Relaxed structures from a DFT study of NO adsorbed on bare Ru(0001)

They can include metastable forms and reference structures, such as a clean host or a free molecule. Learned potentials proposed many of the starting structures, and made any amorphous part.

A slab (NORu64), relaxed in r2SCAN+rVV10 with the first 32 atoms held:
66
Lattice="10.788 0 0 -5.394 9.3427 0 0 0 23" pbc="T T F"
Ru 0 1.557 5
Ru 2.697 1.557 5
Ru 5.394 1.557 5
Ru 8.091 1.557 5
Ru -1.349 3.893 5
Ru 1.349 3.893 5
Ru 4.045 3.893 5
Ru 6.743 3.893 5
Ru -2.697 6.229 5
Ru 0 6.229 5
Ru 2.697 6.229 5
Ru 5.394 6.229 5
Ru -4.045 8.564 5
Ru -1.349 8.564 5
Ru 1.349 8.564 5
Ru 4.045 8.564 5
Ru 1.349 0.779 7.126
Ru 4.045 0.779 7.126
Ru 6.743 0.779 7.126
Ru 9.44 0.779 7.126
Ru 0 3.114 7.126
Ru 2.697 3.114 7.126
Ru 5.394 3.114 7.126
Ru 8.091 3.114 7.126
Ru -1.349 5.45 7.126
Ru 1.349 5.45 7.126
Ru 4.045 5.45 7.126
Ru 6.743 5.45 7.126
Ru -2.697 7.786 7.126
Ru 0 7.786 7.126
Ru 2.697 7.786 7.126
Ru 5.394 7.786 7.126
Ru 2.712 1.556 9.213
Ru 8.102 1.552 9.248
Ru -1.347 3.892 9.249
Ru 6.763 3.895 9.247
Ru -2.688 6.219 9.247
Ru 0.008 6.221 9.244
Ru 2.704 6.225 9.243
Ru 5.402 6.226 9.248
Ru 1.357 8.559 9.245
Ru 4.051 8.56 9.245
Ru 0.01 1.548 9.261
Ru 5.393 1.552 9.253
Ru 1.37 3.887 9.253
Ru 4.044 3.884 9.252
Ru -4.043 8.563 9.26
Ru -1.341 8.57 9.253
Ru 1.296 0.744 11.346
Ru 6.733 0.777 11.297
Ru 9.422 0.777 11.296
Ru -0.04 3.134 11.289
Ru 5.444 3.141 11.287
Ru 8.101 3.105 11.295
Ru 1.363 5.432 11.296
Ru 4.041 5.439 11.299
Ru -1.336 5.456 11.295
Ru 6.746 5.456 11.293
Ru -2.696 7.729 11.291
Ru -0.005 7.801 11.294
Ru 2.698 7.782 11.294
Ru 5.386 7.763 11.295
Ru 4.12 0.722 11.378
Ru 2.691 3.206 11.384
N 2.744 1.577 12.526
O 1.949 1.122 13.415

A slab (NORu64), relaxed in rev-vdW-DF2 with the first 32 atoms held:
66
Lattice="10.8452 0 0 -5.4226 9.3922 0 0 0 23.1219" pbc="T T F"
Ru 0 1.565 5.027
Ru 2.711 1.565 5.027
Ru 5.423 1.565 5.027
Ru 8.134 1.565 5.027
Ru -1.356 3.914 5.027
Ru 1.356 3.914 5.027
Ru 4.066 3.914 5.027
Ru 6.779 3.914 5.027
Ru -2.711 6.262 5.027
Ru 0 6.262 5.027
Ru 2.711 6.262 5.027
Ru 5.423 6.262 5.027
Ru -4.066 8.609 5.027
Ru -1.356 8.609 5.027
Ru 1.356 8.609 5.027
Ru 4.066 8.609 5.027
Ru 1.356 0.783 7.164
Ru 4.066 0.783 7.164
Ru 6.779 0.783 7.164
Ru 9.49 0.783 7.164
Ru 0 3.131 7.164
Ru 2.711 3.131 7.164
Ru 5.423 3.131 7.164
Ru 8.134 3.131 7.164
Ru -1.356 5.479 7.164
Ru 1.356 5.479 7.164
Ru 4.066 5.479 7.164
Ru 6.779 5.479 7.164
Ru -2.711 7.827 7.164
Ru 0 7.827 7.164
Ru 2.711 7.827 7.164
Ru 5.423 7.827 7.164
Ru 0.006 1.562 9.28
Ru 2.71 1.563 9.304
Ru 5.431 1.563 9.291
Ru 8.149 1.559 9.302
Ru -1.343 3.904 9.301
Ru 1.356 3.905 9.301
Ru 4.081 3.914 9.292
Ru 6.776 3.915 9.293
Ru 5.43 6.249 9.292
Ru -2.705 6.256 9.291
Ru 0.006 6.258 9.291
Ru 2.719 6.257 9.292
Ru -4.065 8.612 9.303
Ru -1.349 8.606 9.291
Ru 1.362 8.607 9.291
Ru 4.075 8.614 9.301
Ru 1.407 0.753 11.434
Ru 4.058 0.782 11.353
Ru 6.791 0.782 11.354
Ru 9.439 0.751 11.441
Ru 5.424 3.118 11.355
Ru 0.002 3.19 11.441
Ru 2.757 3.157 11.353
Ru 8.096 3.153 11.352
Ru -1.349 5.468 11.354
Ru 1.353 5.469 11.354
Ru 4.064 5.48 11.353
Ru 6.79 5.484 11.355
Ru -2.715 7.835 11.353
Ru 0.001 7.826 11.353
Ru 2.719 7.833 11.354
Ru 5.423 7.775 11.353
N 0.006 1.562 12.671
O -0.006 1.569 13.899

A slab (NORu64), relaxed in vdW-DF2 with the first 32 atoms held:
66
Lattice="11.1785 0 0 -5.5893 9.6809 0 0 0 23.8326" pbc="T T F"
Ru 0 1.613 5.181
Ru 2.795 1.613 5.181
Ru 5.589 1.613 5.181
Ru 8.384 1.613 5.181
Ru -1.398 4.034 5.181
Ru 1.398 4.034 5.181
Ru 4.191 4.034 5.181
Ru 6.987 4.034 5.181
Ru -2.795 6.455 5.181
Ru 0 6.455 5.181
Ru 2.795 6.455 5.181
Ru 5.589 6.455 5.181
Ru -4.191 8.874 5.181
Ru -1.398 8.874 5.181
Ru 1.398 8.874 5.181
Ru 4.191 8.874 5.181
Ru 1.398 0.807 7.384
Ru 4.191 0.807 7.384
Ru 6.987 0.807 7.384
Ru 9.782 0.807 7.384
Ru 0 3.227 7.384
Ru 2.795 3.227 7.384
Ru 5.589 3.227 7.384
Ru 8.384 3.227 7.384
Ru -1.398 5.647 7.384
Ru 1.398 5.647 7.384
Ru 4.191 5.647 7.384
Ru 6.987 5.647 7.384
Ru -2.795 8.068 7.384
Ru 0 8.068 7.384
Ru 2.795 8.068 7.384
Ru 5.589 8.068 7.384
Ru 0.006 1.61 9.556
Ru 2.79 1.61 9.593
Ru 5.597 1.611 9.577
Ru 8.4 1.606 9.59
Ru -1.383 4.023 9.59
Ru 1.394 4.024 9.59
Ru 4.206 4.035 9.576
Ru 6.983 4.036 9.577
Ru -2.789 6.449 9.577
Ru 2.802 6.45 9.577
Ru 5.595 6.441 9.576
Ru 0.005 6.452 9.577
Ru -4.191 8.88 9.592
Ru -1.391 8.871 9.577
Ru 1.402 8.872 9.577
Ru 4.199 8.883 9.59
Ru 4.177 0.807 11.703
Ru 7.003 0.807 11.703
Ru 5.59 3.21 11.7
Ru 2.849 3.259 11.699
Ru 8.335 3.255 11.698
Ru -1.389 5.633 11.703
Ru 1.394 5.635 11.703
Ru 4.185 5.651 11.699
Ru 7.002 5.655 11.7
Ru 5.588 8.004 11.699
Ru -2.803 8.08 11.703
Ru 0 8.068 11.701
Ru 2.803 8.076 11.703
Ru 1.472 0.764 11.793
Ru 9.707 0.764 11.799
Ru 0 3.313 11.799
N 0.007 1.61 13.015
O -0.01 1.619 14.257

A slab (NORu64), relaxed in RPBE with the first 32 atoms held:
66
Lattice="10.939 0 0 -5.4695 9.4735 0 0 0 23.322" pbc="T T F"
Ru 0 1.579 5.07
Ru 2.735 1.579 5.07
Ru 5.47 1.579 5.07
Ru 8.204 1.579 5.07
Ru -1.368 3.947 5.07
Ru 1.368 3.947 5.07
Ru 4.102 3.947 5.07
Ru 6.837 3.947 5.07
Ru -2.735 6.316 5.07
Ru 0 6.316 5.07
Ru 2.735 6.316 5.07
Ru 5.469 6.316 5.07
Ru -4.102 8.684 5.07
Ru -1.368 8.684 5.07
Ru 1.368 8.684 5.07
Ru 4.102 8.684 5.07
Ru 1.368 0.79 7.226
Ru 4.102 0.79 7.226
Ru 6.837 0.79 7.226
Ru 9.572 0.79 7.226
Ru 0 3.158 7.226
Ru 2.735 3.158 7.226
Ru 5.469 3.158 7.226
Ru 8.204 3.158 7.226
Ru -1.368 5.526 7.226
Ru 1.368 5.526 7.226
Ru 4.102 5.526 7.226
Ru 6.837 5.526 7.226
Ru -2.735 7.895 7.226
Ru 0 7.895 7.226
Ru 2.735 7.895 7.226
Ru 5.47 7.895 7.226
Ru 0.007 1.575 9.359
Ru 2.733 1.576 9.386
Ru 5.479 1.576 9.372
Ru 8.221 1.571 9.384
Ru -1.353 3.937 9.384
Ru 1.367 3.938 9.383
Ru 4.118 3.948 9.374
Ru 6.834 3.949 9.375
Ru -2.728 6.309 9.372
Ru 0.006 6.312 9.373
Ru 2.743 6.311 9.373
Ru 5.477 6.302 9.373
Ru -4.1 8.687 9.386
Ru -1.36 8.68 9.373
Ru 1.374 8.681 9.373
Ru 4.11 8.689 9.383
Ru 4.092 0.788 11.448
Ru 6.852 0.788 11.449
Ru 5.471 3.145 11.45
Ru 2.783 3.185 11.447
Ru 8.164 3.181 11.446
Ru -1.359 5.514 11.449
Ru 1.364 5.515 11.449
Ru 4.1 5.527 11.448
Ru 6.849 5.532 11.45
Ru 5.47 7.839 11.447
Ru -2.739 7.904 11.448
Ru 0.001 7.894 11.448
Ru 2.743 7.903 11.449
Ru 1.415 0.762 11.535
Ru 9.526 0.76 11.542
Ru 0.003 3.212 11.542
N 0.006 1.576 12.794
O -0.006 1.583 14.026
